Relaxed structures from a DFT study of a free-standing 1.2 nm thick (110) film of CoAl (Pm-3m); 6 atomic layers, with 8.9 F atoms/nm² adsorbed in an ordered layer on the top face

They can include metastable forms, forms that only their symmetry keeps from distorting, and reference structures, such as a clean host or a free molecule. Many lattices were held, and may come from another functional.

A film (6 Al, 6 Co and 1 F atoms), relaxed in PBEsol:
13
Lattice="2.8232 0 0 0 3.9926 0 0 0 25" pbc="T T F"
Al 1.482 0.018 7.403
Co 0.072 2.015 7.595
Co 0.077 0.021 9.52
Al 1.488 2.016 9.503
Al 1.494 0.016 11.49
Co 0.083 2.014 11.511
Co 0.09 0.006 13.479
Al 1.503 1.999 13.52
Co 0.097 1.991 15.53
Al 1.509 3.991 15.457
Co 0.1 3.808 17.314
Al 1.51 1.874 17.67
F 0.096 1.197 18.88
